Relaxed surfaces of Co2SbGe3O12 (Cmm2)

Miller indices refer to the conventional cell with roughly a = 6.2 Å, b = 6.3 Å, c = 8.8 Å. A slab's termination, or an adsorbate's site, needn't be the most stable one. Unless it was free, the lattice is the bulk crystal's, which may come from another functional.

A (010) slab with H added as an adsorbate (12 Co, 18 Ge, 1 H, 72 O and 6 Sb atoms, net moment 5 μB), relaxed in r2SCAN+U with the first 36 atoms held:
109
Lattice="10.7474 0 0 -3.5317 10.1506 0 0 0 23.0568" pbc="T T F"
O 4.345 8.385 5.846
O 5.27 0.049 5.855
O 2.913 1.72 5.858
O 0.733 3.265 5.867
O 8.903 5.154 5.853
O 6.532 6.825 5.868
O 2.007 7.62 6.821
O -0.625 9.557 6.841
O 7.745 0.731 6.876
O 5.205 2.482 6.887
O 9.059 2.588 6.888
O 6.578 4.41 6.883
O 0.669 5.758 6.873
O -2.012 7.593 6.856
O 0.651 0.971 6.995
Co 7.115 2.575 6.995
O 2.936 4.093 6.982
Sb -0.59 4.254 7.012
O 4.296 6.01 6.971
Co -0.021 7.655 7.006
O 6.506 9.215 6.985
Sb 2.991 9.311 7.023
Ge 4.133 0.854 7.056
Co 1.799 2.525 7.08
Ge 7.768 5.96 7.06
Co 5.42 7.609 7.072
Ge 2.455 5.886 7.247
Ge 9.566 0.838 7.264
Ge 4.786 4.234 7.304
Ge -2.381 9.323 7.294
O 5.289 0.026 8.34
O 2.971 1.713 8.292
O 0.609 3.364 8.347
O 8.927 5.129 8.337
O 6.58 6.763 8.296
O 4.228 8.457 8.338
O 9.547 0.84 9.042
O 7.078 2.589 9.021
O 2.428 5.917 9.036
O -0.049 7.681 9.011
O 4.782 4.234 9.077
O -2.364 9.313 9.073
Co 5.305 0.035 10.277
O 7.234 0.1 10.294
O 1.097 1.557 10.278
Ge 2.97 1.704 10.291
Sb 8.291 1.738 10.281
O 4.822 1.875 10.28
O 9.49 3.272 10.278
Ge 0.635 3.358 10.278
Ge 5.942 3.414 10.28
O 2.489 3.521 10.281
O 7.031 4.962 10.268
Co 3.606 5.073 10.28
Co 8.926 5.113 10.271
O 0.104 5.175 10.278
O 4.702 6.637 10.283
Sb 1.156 6.812 10.275
Ge 6.583 6.77 10.289
O -2.31 6.949 10.269
O 2.357 8.347 10.288
Ge 4.247 8.437 10.277
Ge -1.201 8.484 10.278
O 6.096 8.593 10.288
O -0.12 10.047 10.272
Co 7.213 10.145 10.281
O 9.554 0.844 11.515
O 7.081 2.598 11.548
O 4.784 4.242 11.488
O 2.424 5.918 11.522
O -0.052 7.674 11.544
O -2.361 9.311 11.487
O 5.273 0.03 12.212
O 0.609 3.364 12.216
O 8.929 5.123 12.211
O 6.589 6.739 12.244
O 2.971 1.707 12.262
O 4.233 8.447 12.251
Ge 9.569 0.83 13.295
Ge 4.774 4.232 13.263
Ge 2.442 5.878 13.305
Ge -2.383 9.326 13.269
Ge 4.115 0.858 13.504
Co 1.796 2.524 13.484
Co 7.104 2.569 13.535
Sb -0.601 4.246 13.537
Ge 7.767 5.954 13.481
Co 5.451 7.584 13.482
Co -0.028 7.653 13.548
Sb 2.976 9.317 13.513
O 7.74 0.72 13.633
O 0.655 0.979 13.558
O 2.923 4.092 13.561
O 4.279 6.006 13.642
O 6.518 9.22 13.586
O 5.187 2.483 13.674
O 9.064 2.572 13.689
O 6.565 4.4 13.675
O 0.664 5.747 13.72
O -2.012 7.59 13.71
O 2.003 7.62 13.723
O -0.627 9.554 13.718
O 5.268 0.049 14.699
O 2.901 1.737 14.693
O 0.726 3.277 14.703
O 8.893 5.142 14.695
O 6.547 6.8 14.676
O 4.33 8.482 14.814
H 3.941 7.852 15.431

A (010) slab with H added as an adsorbate (12 Co, 18 Ge, 1 H, 72 O and 6 Sb atoms, net moment 5 μB), relaxed in r2SCAN+U with the first 36 atoms held:
109
Lattice="10.7474 0 0 -3.5317 10.1506 0 0 0 23.0568" pbc="T T F"
O 4.345 8.385 5.846
O 5.27 0.049 5.855
O 2.913 1.72 5.858
O 0.733 3.265 5.867
O 8.903 5.154 5.853
O 6.532 6.825 5.868
O 2.007 7.62 6.821
O -0.625 9.557 6.841
O 7.745 0.731 6.876
O 5.205 2.482 6.887
O 9.059 2.588 6.888
O 6.578 4.41 6.883
O 0.669 5.758 6.873
O -2.012 7.593 6.856
O 0.651 0.971 6.995
Co 7.115 2.575 6.995
O 2.936 4.093 6.982
Sb -0.59 4.254 7.012
O 4.296 6.01 6.971
Co -0.021 7.655 7.006
O 6.506 9.215 6.985
Sb 2.991 9.311 7.023
Ge 4.133 0.854 7.056
Co 1.799 2.525 7.08
Ge 7.768 5.96 7.06
Co 5.42 7.609 7.072
Ge 2.455 5.886 7.247
Ge 9.566 0.838 7.264
Ge 4.786 4.234 7.304
Ge -2.381 9.323 7.294
O 5.289 0.026 8.34
O 2.971 1.713 8.292
O 0.609 3.364 8.347
O 8.927 5.129 8.337
O 6.58 6.763 8.296
O 4.228 8.457 8.338
O 9.55 0.841 9.044
O 7.079 2.592 9.023
O 2.427 5.911 9.034
O -0.055 7.68 9.007
O 4.781 4.231 9.076
O -2.366 9.316 9.072
Co 5.311 0.033 10.285
O 7.237 0.102 10.282
O 1.099 1.556 10.292
Ge 2.974 1.701 10.32
Sb 8.294 1.738 10.285
O 4.824 1.872 10.285
O 9.488 3.273 10.266
Ge 0.633 3.361 10.283
Ge 5.938 3.41 10.281
O 2.491 3.518 10.295
O 7.025 4.967 10.28
Co 3.605 5.072 10.28
Co 8.922 5.112 10.276
O 0.098 5.178 10.267
O 4.703 6.634 10.272
Sb 1.155 6.809 10.267
Ge 6.579 6.774 10.257
O -2.315 6.952 10.281
O 2.351 8.345 10.27
Ge 4.243 8.436 10.273
Ge -1.201 8.488 10.269
O 6.097 8.594 10.279
O -0.117 10.045 10.279
Co 7.211 10.146 10.282
O 9.56 0.843 11.529
O 7.084 2.602 11.544
O 4.776 4.24 11.485
O 2.416 5.918 11.518
O -0.058 7.673 11.533
O -2.361 9.318 11.483
O 5.306 0.027 12.233
O 0.588 3.384 12.205
O 8.912 5.107 12.219
O 4.206 8.45 12.207
O 2.984 1.687 12.294
O 6.577 6.768 12.26
Ge 9.55 0.8 13.316
Ge 4.772 4.254 13.262
Ge 2.446 5.925 13.304
Ge -2.394 9.291 13.255
Ge 4.149 0.865 13.509
Co 1.775 2.546 13.486
Co 7.113 2.576 13.524
Ge 7.755 5.927 13.474
O 4.31 6.085 13.532
Co -0.036 7.641 13.517
Co 5.393 7.607 13.459
O 6.477 9.134 13.521
O 5.218 2.494 13.622
O 9.034 2.574 13.645
Sb -0.61 4.239 13.571
O 0.6 5.826 13.629
Sb 2.999 9.31 13.567
O 7.74 0.733 13.673
O 0.597 0.86 13.693
O 2.967 4.209 13.652
O 6.554 4.429 13.679
O -1.969 7.556 13.666
O 1.91 7.652 13.678
O -0.59 9.463 13.664
O 5.268 0.057 14.723
O 0.667 3.326 14.711
O 8.866 5.146 14.707
O 6.52 6.811 14.692
O 4.325 8.372 14.681
O 3.019 1.738 14.76
H 2.614 1.158 15.413

A (010) slab (12 Co, 18 Ge, 72 O and 6 Sb atoms, net moment 6 μB), relaxed in r2SCAN+U with the first 36 atoms held:
108
Lattice="10.7474 0 0 -3.5317 10.1506 0 0 0 23.0568" pbc="T T F"
O 4.345 8.385 5.846
O 5.27 0.049 5.855
O 2.913 1.72 5.858
O 0.733 3.265 5.867
O 8.903 5.154 5.853
O 6.532 6.825 5.868
O 2.007 7.62 6.821
O -0.625 9.557 6.841
O 7.745 0.731 6.876
O 5.205 2.482 6.887
O 9.059 2.588 6.888
O 6.578 4.41 6.883
O 0.669 5.758 6.873
O -2.012 7.593 6.856
O 0.651 0.971 6.995
Co 7.115 2.575 6.995
O 2.936 4.093 6.982
Sb -0.59 4.254 7.012
O 4.296 6.01 6.971
Co -0.021 7.655 7.006
O 6.506 9.215 6.985
Sb 2.991 9.311 7.023
Ge 4.133 0.854 7.056
Co 1.799 2.525 7.08
Ge 7.768 5.96 7.06
Co 5.42 7.609 7.072
Ge 2.455 5.886 7.247
Ge 9.566 0.838 7.264
Ge 4.786 4.234 7.304
Ge -2.381 9.323 7.294
O 5.289 0.026 8.34
O 2.971 1.713 8.292
O 0.609 3.364 8.347
O 8.927 5.129 8.337
O 6.58 6.763 8.296
O 4.228 8.457 8.338
O 9.552 0.848 9.042
O 7.085 2.602 9.022
O 2.428 5.918 9.035
O -0.051 7.68 9.012
O 4.787 4.237 9.076
O -2.359 9.318 9.073
Co 5.312 0.036 10.28
O 7.238 0.106 10.275
O 1.099 1.561 10.286
Ge 2.975 1.705 10.305
Sb 8.293 1.742 10.282
O 4.829 1.875 10.274
O 9.492 3.278 10.288
Ge 0.638 3.362 10.282
Ge 5.942 3.413 10.281
O 2.492 3.522 10.278
O 7.028 4.972 10.287
Co 3.607 5.073 10.279
Co 8.925 5.119 10.276
O 0.103 5.179 10.276
O 4.705 6.637 10.278
Sb 1.158 6.814 10.277
Ge 6.581 6.778 10.256
O -2.314 6.955 10.277
O 2.357 8.348 10.281
Ge 4.248 8.44 10.277
Ge -1.196 8.489 10.279
O 6.101 8.597 10.271
O -0.114 10.048 10.28
Co -3.532 10.149 10.28
O 9.555 0.845 11.518
O 4.782 4.236 11.484
O 2.419 5.91 11.522
O -0.057 7.67 11.546
O -2.36 9.314 11.486
O 7.085 2.601 11.551
O 5.307 0.035 12.219
O 0.617 3.377 12.219
O 8.922 5.141 12.216
O 4.236 8.464 12.211
O 2.99 1.71 12.26
O 6.572 6.783 12.266
Ge 9.569 0.833 13.299
Ge 4.78 4.24 13.258
Ge 2.457 5.899 13.31
Ge -2.372 9.33 13.266
Ge 4.141 0.856 13.494
Co 1.809 2.529 13.486
Co 7.118 2.584 13.542
Sb -0.601 4.26 13.532
Ge 7.76 5.962 13.502
Co 5.419 7.618 13.478
Sb 3.007 9.309 13.546
O 0.653 0.971 13.578
O 2.942 4.122 13.588
O 4.306 6.036 13.571
Co -0.024 7.652 13.551
O 6.515 9.208 13.565
O 7.756 0.736 13.67
O 5.199 2.496 13.681
O 9.078 2.585 13.68
O 6.566 4.425 13.673
O 0.668 5.753 13.738
O -2.009 7.593 13.715
O 1.984 7.63 13.677
O -0.613 9.547 13.7
O 5.276 0.052 14.702
O 2.916 1.734 14.688
O 0.719 3.292 14.713
O 8.891 5.146 14.701
O 6.543 6.827 14.698
O 4.369 8.379 14.69
